Relaxed structures from a DFT study of the aqueous cleavage of the Y-O bond of Y(OH)F(H2O)-OY(OH)2(H2O) (a cluster model of Y2O3) by HF with H3O⁺; 3 further explicit waters, its parts already together

They can include metastable forms and fragments. Learned potentials proposed many of the starting structures.

The reactants' complex (2 F, 17 H, 10 O and 2 Y atoms, charge +1, singlet), relaxed in B3LYP-D4 in a continuum of water:
31
pbc="F F F"
O -1.115 -0.549 -3.461
Y -1.265 -1.024 -1.112
O 0.16 -2.921 -0.998
O 0.949 -0.08 -1.305
O -1.031 -1.014 1.137
Y 0.896 -0.655 2.191
O 2.509 1.027 1.717
O 1.883 -1.806 0.568
F 1.127 -1.721 3.969
F -1.018 2.655 0.904
O -3.054 -2.062 -1.46
O 1.279 2.41 -0.209
O -0.247 1.297 2.908
O -2.127 1.128 -0.773
H -1.898 -0.496 -4.031
H 0.904 -2.647 -0.358
H 1.072 0.855 -1.012
H 1.517 -0.627 -0.701
H 3.365 0.7 1.399
H -0.581 1.87 2.147
H -3.809 -2.579 -1.756
H -0.475 0.087 -3.817
H -1.829 -0.793 1.639
H 2.803 -2.1 0.605
H -0.226 -3.739 -0.65
H 1.599 3.219 -0.635
H 0.386 2.62 0.196
H 2.161 1.626 0.998
H 0.215 1.894 3.517
H -1.709 1.762 -0.103
H -2.44 1.663 -1.517

The products' complex (2 F, 17 H, 10 O and 2 Y atoms, charge +1, singlet), relaxed in B3LYP-D4 in a continuum of water:
31
pbc="F F F"
O 2.377 0.538 -0.9
Y 1.289 -1.401 0.002
O 2.821 -1.924 1.774
O -0.498 -2.384 0.852
O 0.901 0.329 1.62
Y -2.553 1.064 0.45
O -1.425 3.179 0.564
O -2.721 -1.257 0.472
F -4.552 1.658 0.525
F -1.56 0.73 2.324
O -0.097 -1.08 -1.881
O 0.524 2.468 -1.221
O -1.613 0.976 -1.561
O 2.399 -2.889 -1.056
H 1.753 1.301 -1.054
H 2.656 -1.647 2.689
H -1.815 -1.76 0.636
H -0.472 -2.831 1.709
H -0.599 3.134 0.021
H -0.637 -1.845 -2.132
H -0.739 -0.289 -1.8
H 2.852 0.407 -1.734
H -0.022 0.494 1.953
H -3.152 -1.693 -0.278
H 3.258 -2.789 1.826
H 1.308 1.2 1.498
H 0.686 3.08 -1.954
H -1.168 3.526 1.432
H -2.139 1.186 -2.346
H 3.214 -3.392 -0.941
H -0.275 1.912 -1.489

An intermediate (2 F, 17 H, 10 O and 2 Y atoms, charge +1, singlet), relaxed in B3LYP-D4 in a continuum of water:
31
pbc="F F F"
O 0.802 3.001 -2.447
Y 0.748 1.182 -0.871
O -0.371 2.726 0.613
O 2.75 2.38 -0.194
O 0.761 -0.065 0.996
Y -0.292 -2.059 1.116
O 1.199 -2.611 -0.66
O -1.747 -1.635 -0.713
F -1.718 -1.112 2.424
F 0.885 -3.125 2.512
O 1.835 -0.441 -1.881
O -1.818 1.526 2.527
O -1.523 -4.138 0.926
O -1.21 0.645 -1.725
H 1.61 3.498 -2.653
H -0.918 2.297 1.33
H 3.54 1.851 0.003
H 2.683 3.025 0.529
H 2.008 -3.09 -0.426
H -2.422 -4.151 0.56
H 1.877 -0.549 -2.841
H 0.273 2.995 -3.26
H 0.66 0.455 1.807
H -1.579 -0.72 -1.162
H -0.926 3.419 0.225
H -1.522 1.777 3.415
H -1.774 0.535 2.507
H 1.494 -1.779 -1.19
H -1.521 -4.784 1.65
H -1.975 1.236 -1.695
H -1.808 -2.289 -1.425
